Relaxed structures from a DFT study of these cases:
- NdScO3 (Pnma)
- perovskite NdScO3; stress-free
- ilmenite-type NdScO3; stress-free
- 4H hexagonal NdScO3; stress-free

They can include metastable forms, forms that only their symmetry keeps from distorting, and reference structures, such as a clean host or a free molecule. Many lattices were held, and may come from another functional. Learned potentials proposed many of the starting structures, and made any amorphous part.

A crystal, started in the perovskite structure (NdScO3), relaxed in PBEsol with the lattice free:
{"group": "Pnma", "cell": {"a": 5.768, "b": 7.97, "c": 5.543}, "sites": [["Nd", "4c", 0.0571, 0.75, 0.5163], ["O", "4c", 0.0406, 0.25, 0.8903], ["O", "8d", 0.2003, 0.0581, 0.3007], ["Sc", "4a", 0, 0, 0]]}

A crystal, started in the perovskite structure (NdScO3), relaxed in r2SCAN+rVV10 with the lattice free:
{"group": "Pnma", "cell": {"a": 5.782, "b": 7.993, "c": 5.566}, "sites": [["Nd", "4c", 0.0559, 0.75, 0.5151], ["O", "4c", 0.039, 0.25, 0.8924], ["O", "8d", 0.2, 0.0567, 0.3013], ["Sc", "4a", 0, 0, 0]]}

A crystal, started in the perovskite structure (NdScO3), relaxed in LDA with the lattice free:
{"group": "Pnma", "cell": {"a": 5.724, "b": 7.891, "c": 5.5}, "sites": [["Nd", "4c", 0.0578, 0.75, 0.516], ["O", "4c", 0.0393, 0.25, 0.8916], ["O", "8d", 0.2004, 0.0573, 0.3009], ["Sc", "4a", 0, 0, 0]]}

A crystal, started in the ilmenite structure (NdScO3), relaxed in PBEsol with the lattice free:
{"group": "R-3", "cell": {"a": 5.625, "c": 14.982}, "sites": [["Nd", "6c", 0, 0, 0.3681], ["O", "18f", 0.0242, 0.6297, 0.4212], ["Sc", "6c", 0, 0, 0.1506]]}

A crystal, started in the ilmenite structure (NdScO3), loosely relaxed in r2SCAN+rVV10 with the lattice free:
{"group": "R-3", "cell": {"a": 5.641, "c": 15.047}, "sites": [["Nd", "6c", 0, 0, 0.3684], ["O", "18f", 0.0236, 0.6294, 0.4214], ["Sc", "6c", 0, 0, 0.1507]]}

A crystal, started in the ilmenite structure (NdScO3), loosely relaxed in LDA with the lattice free:
{"group": "R-3", "cell": {"a": 5.58, "c": 14.828}, "sites": [["Nd", "6c", 0, 0, 0.3686], ["O", "18f", 0.0243, 0.6279, 0.421], ["Sc", "6c", 0, 0, 0.1505]]}

A crystal, started in the hexagonal perovskite structure (NdScO3), relaxed in PBEsol with the lattice free:
{"group": "P31c", "cell": {"a": 5.66, "c": 9.96}, "sites": [["Nd", "2a", 0, 0, 0.08], ["Nd", "2b", "1/3", "2/3", 0.7901], ["O", "6c", 0.0149, 0.6234, 0.9792], ["O", "6c", 0.0742, 0.3602, 0.232], ["Sc", "2b", "1/3", "2/3", 0.1026], ["Sc", "2b", "1/3", "2/3", 0.3877]]}

A crystal, started in the hexagonal perovskite structure (NdScO3), loosely relaxed in r2SCAN+rVV10 with the lattice free:
{"group": "P31c", "cell": {"a": 5.681, "c": 9.954}, "sites": [["Nd", "2a", 0, 0, 0.0779], ["Nd", "2b", "1/3", "2/3", 0.7878], ["O", "6c", 0.0138, 0.6205, 0.9802], ["O", "6c", 0.0754, 0.3596, 0.2325], ["Sc", "2b", "1/3", "2/3", 0.1026], ["Sc", "2b", "1/3", "2/3", 0.3874]]}

A crystal, started in the hexagonal perovskite structure (NdScO3), loosely relaxed in LDA with the lattice free:
{"group": "P31c", "cell": {"a": 5.616, "c": 9.838}, "sites": [["Nd", "2a", 0, 0, 0.0782], ["Nd", "2b", "1/3", "2/3", 0.7887], ["O", "6c", 0.0149, 0.6216, 0.9796], ["O", "6c", 0.076, 0.3591, 0.2328], ["Sc", "2b", "1/3", "2/3", 0.1027], ["Sc", "2b", "1/3", "2/3", 0.3874]]}
